Relaxed structures: Fe(110) on Nb2O5(110) (B-type pentoxide structure)

The metal film is strained to fit the substrate, and the learned potential PET-MAD placed it. DFT then relaxed the substrate's upper half and the film's two nearest planes, with the rest of the film rigid.

The substrate's slab alone (16 Nb and 40 O atoms), relaxed in r2SCAN+rVV10:
56
Lattice="-1.6601 6.6307 0 -11.0973 0 0 0 0 26.6852" pbc="T T F"
O -11.446 4.59 5.5
O -5.897 4.59 5.5
O -10.859 0.98 5.635
O -5.31 0.98 5.635
Nb -10.899 2.82 6.123
Nb -5.351 2.82 6.123
O -8.396 0.565 6.574
O -2.847 0.565 6.574
O -9.22 3.055 6.653
O -3.671 3.055 6.653
Nb -11.754 6.073 6.728
Nb -6.205 6.073 6.728
O -6.533 2.692 7.504
O -0.984 2.692 7.504
O -7.662 5.454 7.614
O -2.113 5.454 7.614
Nb -8.17 1.779 7.975
Nb -2.621 1.779 7.975
O -10.501 5.135 8.111
O -4.952 5.135 8.111
O -10.035 0.92 8.455
O -4.487 0.92 8.455
O -7.237 0.566 9.093
O -1.688 0.566 9.093
O -8.596 3.235 9.247
O -3.047 3.235 9.247
Nb -9.064 5.09 9.238
Nb -3.516 5.09 9.238
Nb -10.936 1.072 10.203
Nb -5.387 1.072 10.203
O -11.305 2.877 10.216
O -5.756 2.877 10.216
O -7.196 5.55 10.235
O -1.647 5.55 10.235
O -9.945 5.213 10.954
O -4.397 5.213 10.954
O -9.47 0.997 11.316
O -3.921 0.997 11.316
Nb -11.813 4.404 11.419
Nb -6.264 4.404 11.419
O -6.751 0.672 11.787
O -1.202 0.672 11.787
O -7.885 3.457 11.886
O -2.336 3.457 11.886
Nb -8.228 0.073 12.669
Nb -2.679 0.073 12.669
O -10.763 3.102 12.764
O -5.215 3.102 12.764
O -11.608 5.585 12.83
O -6.059 5.585 12.83
Nb -9.078 3.324 13.265
Nb -3.53 3.324 13.265
O -9.13 5.167 13.756
O -3.581 5.167 13.756
O -8.525 1.555 13.894
O -2.977 1.555 13.894

The strained film alone (52 Fe atoms), relaxed in r2SCAN+rVV10:
52
Lattice="-1.6601 6.6307 0 -11.0973 0 0 0 0 26.6852" pbc="T T F"
Fe -4.108 0.234 16.042
Fe -1.674 0.744 16.042
Fe -10.339 1.254 16.042
Fe -7.905 1.764 16.042
Fe -5.472 2.275 16.042
Fe -3.039 2.785 16.042
Fe -11.703 3.295 16.042
Fe -9.27 3.805 16.042
Fe -6.837 4.315 16.042
Fe -4.403 4.825 16.042
Fe -1.97 5.335 16.042
Fe -10.634 5.845 16.042
Fe -8.201 6.355 16.042
Fe -8.438 0.489 18.086
Fe -6.005 0.999 18.086
Fe -3.572 1.509 18.086
Fe -1.139 2.019 18.086
Fe -9.803 2.529 18.086
Fe -7.369 3.039 18.086
Fe -4.936 3.549 18.086
Fe -2.503 4.059 18.086
Fe -11.167 4.569 18.086
Fe -8.734 5.079 18.086
Fe -6.301 5.59 18.086
Fe -3.867 6.1 18.086
Fe -12.531 6.61 18.086
Fe -4.115 0.237 20.141
Fe -1.682 0.747 20.141
Fe -10.346 1.257 20.141
Fe -7.912 1.767 20.141
Fe -5.479 2.277 20.141
Fe -3.046 2.787 20.141
Fe -11.71 3.297 20.141
Fe -9.277 3.807 20.141
Fe -6.844 4.317 20.141
Fe -4.41 4.827 20.141
Fe -1.977 5.337 20.141
Fe -10.641 5.847 20.141
Fe -8.208 6.357 20.141
Fe -8.447 0.492 22.16
Fe -6.014 1.002 22.16
Fe -3.58 1.512 22.16
Fe -1.147 2.022 22.16
Fe -9.811 2.532 22.16
Fe -7.378 3.042 22.16
Fe -4.945 3.552 22.16
Fe -2.512 4.062 22.16
Fe -11.176 4.572 22.16
Fe -8.742 5.082 22.16
Fe -6.309 5.592 22.16
Fe -3.876 6.102 22.16
Fe -12.54 6.612 22.16
